Relaxed surfaces of Mo3Ge (Pm-3n)

Miller indices refer to the conventional cell with roughly a = 4.9 Å. A slab's termination, or an adsorbate's site, needn't be the most stable one. Unless it was free, the lattice is the bulk crystal's, which may come from another functional.

A (100) slab with H added as an adsorbate (Ge8HMo24), relaxed in r2SCAN with the first 23 atoms held:
33
Lattice="6.9784 0 0 0 6.9784 0 0 0 24.4489" pbc="T T F"
Mo 1.745 1.745 6.33
Ge 3.57 3.57 7.1
Ge 6.898 6.898 7.1
Mo 4.315 0.94 7.442
Mo 6.153 2.549 7.442
Mo 0.94 4.315 7.442
Mo 2.549 6.153 7.442
Mo 5.234 5.234 8.297
Mo 1.745 1.745 8.575
Mo 6.136 0.882 9.733
Mo 4.332 2.607 9.733
Mo 2.607 4.332 9.733
Mo 0.882 6.136 9.733
Ge 6.964 3.503 9.779
Ge 3.503 6.964 9.779
Mo 5.234 5.234 10.831
Mo 1.745 1.745 11.117
Ge 0.014 0.014 12.17
Mo 4.371 0.842 12.216
Mo 6.096 2.647 12.216
Ge 3.475 3.475 12.17
Mo 0.842 4.371 12.216
Mo 2.647 6.096 12.216
Mo 5.236 5.236 13.376
Mo 1.747 1.747 13.655
Mo 6.044 0.832 14.515
Mo 4.443 2.628 14.527
Mo 2.628 4.444 14.527
Mo 0.83 6.044 14.515
Ge 3.413 0.072 14.829
Ge 0.072 3.414 14.828
Mo 5.248 5.249 15.623
H 3.816 3.823 15.985

A (100) slab with H added as an adsorbate (Ge8HMo24), relaxed in r2SCAN with the first 23 atoms held:
33
Lattice="6.9784 0 0 0 6.9784 0 0 0 24.4489" pbc="T T F"
Mo 1.745 1.745 6.33
Ge 3.57 3.57 7.1
Ge 6.898 6.898 7.1
Mo 4.315 0.94 7.442
Mo 6.153 2.549 7.442
Mo 0.94 4.315 7.442
Mo 2.549 6.153 7.442
Mo 5.234 5.234 8.297
Mo 1.745 1.745 8.575
Mo 6.136 0.882 9.733
Mo 4.332 2.607 9.733
Mo 2.607 4.332 9.733
Mo 0.882 6.136 9.733
Ge 6.964 3.503 9.779
Ge 3.503 6.964 9.779
Mo 5.234 5.234 10.831
Mo 1.745 1.745 11.117
Ge 0.014 0.014 12.17
Mo 4.371 0.842 12.216
Mo 6.096 2.647 12.216
Ge 3.475 3.475 12.17
Mo 0.842 4.371 12.216
Mo 2.647 6.096 12.216
Mo 5.234 5.233 13.381
Mo 1.743 1.746 13.647
Mo 6.047 0.817 14.511
Mo 4.419 2.671 14.511
Mo 2.653 4.435 14.566
Mo 0.835 6.031 14.565
Ge 3.45 0.1 14.784
Ge 0.036 3.39 14.786
Mo 5.232 5.234 15.639
H 1.744 5.233 16.023

A (100) slab with N added as an adsorbate (Ge8Mo24N), relaxed in r2SCAN with the first 23 atoms held:
33
Lattice="6.9784 0 0 0 6.9784 0 0 0 24.4489" pbc="T T F"
Mo 1.745 1.745 6.33
Ge 3.57 3.57 7.1
Ge 6.898 6.898 7.1
Mo 4.315 0.94 7.442
Mo 6.153 2.549 7.442
Mo 0.94 4.315 7.442
Mo 2.549 6.153 7.442
Mo 5.234 5.234 8.297
Mo 1.745 1.745 8.575
Mo 6.136 0.882 9.733
Mo 4.332 2.607 9.733
Mo 2.607 4.332 9.733
Mo 0.882 6.136 9.733
Ge 6.964 3.503 9.779
Ge 3.503 6.964 9.779
Mo 5.234 5.234 10.831
Mo 1.745 1.745 11.117
Ge 0.014 0.014 12.17
Mo 4.371 0.842 12.216
Mo 6.096 2.647 12.216
Ge 3.475 3.475 12.17
Mo 0.842 4.371 12.216
Mo 2.647 6.096 12.216
Mo 5.244 5.244 13.386
Mo 1.721 1.721 13.63
Mo 4.386 2.659 14.513
Mo 2.659 4.386 14.513
Mo 6.01 0.861 14.575
Mo 0.861 6.01 14.575
Ge 3.41 0.03 14.786
Ge 0.03 3.41 14.786
Mo 5.26 5.26 15.746
N 6.589 6.589 16.037

A (100) slab with H added as an adsorbate (Ge8HMo24), relaxed in HSE06+D4 with the first 23 atoms held:
33
Lattice="6.9784 0 0 0 6.9784 0 0 0 24.4489" pbc="T T F"
Mo 1.745 1.745 6.33
Ge 3.57 3.57 7.1
Ge 6.898 6.898 7.1
Mo 4.315 0.94 7.442
Mo 6.153 2.549 7.442
Mo 0.94 4.315 7.442
Mo 2.549 6.153 7.442
Mo 5.234 5.234 8.297
Mo 1.745 1.745 8.575
Mo 6.136 0.882 9.733
Mo 4.332 2.607 9.733
Mo 2.607 4.332 9.733
Mo 0.882 6.136 9.733
Ge 6.964 3.503 9.779
Ge 3.503 6.964 9.779
Mo 5.234 5.234 10.831
Mo 1.745 1.745 11.117
Ge 0.014 0.014 12.17
Mo 4.371 0.842 12.216
Mo 6.096 2.647 12.216
Ge 3.475 3.475 12.17
Mo 0.842 4.371 12.216
Mo 2.647 6.096 12.216
Mo 5.237 5.237 13.349
Mo 1.747 1.747 13.619
Mo 6.034 0.828 14.47
Mo 4.464 2.63 14.475
Mo 2.63 4.464 14.475
Mo 0.828 6.034 14.47
Ge 3.405 0.081 14.795
Ge 0.081 3.405 14.795
Mo 5.265 5.265 15.558
H 3.804 3.804 15.906

A (100) slab with N added as an adsorbate (Ge8Mo24N), relaxed in HSE06+D4 with the first 23 atoms held:
33
Lattice="6.9784 0 0 0 6.9784 0 0 0 24.4489" pbc="T T F"
Mo 1.745 1.745 6.33
Ge 3.57 3.57 7.1
Ge 6.898 6.898 7.1
Mo 4.315 0.94 7.442
Mo 6.153 2.549 7.442
Mo 0.94 4.315 7.442
Mo 2.549 6.153 7.442
Mo 5.234 5.234 8.297
Mo 1.745 1.745 8.575
Mo 6.136 0.882 9.733
Mo 4.332 2.607 9.733
Mo 2.607 4.332 9.733
Mo 0.882 6.136 9.733
Ge 6.964 3.503 9.779
Ge 3.503 6.964 9.779
Mo 5.234 5.234 10.831
Mo 1.745 1.745 11.117
Ge 0.014 0.014 12.17
Mo 4.371 0.842 12.216
Mo 6.096 2.647 12.216
Ge 3.475 3.475 12.17
Mo 0.842 4.371 12.216
Mo 2.647 6.096 12.216
Mo 5.247 5.247 13.36
Mo 1.72 1.72 13.6
Mo 5.997 0.858 14.515
Mo 4.395 2.668 14.461
Mo 2.668 4.395 14.461
Mo 0.858 5.997 14.515
Ge 3.404 0.036 14.75
Ge 0.036 3.404 14.75
Mo 5.278 5.279 15.687
N 6.596 6.596 15.955
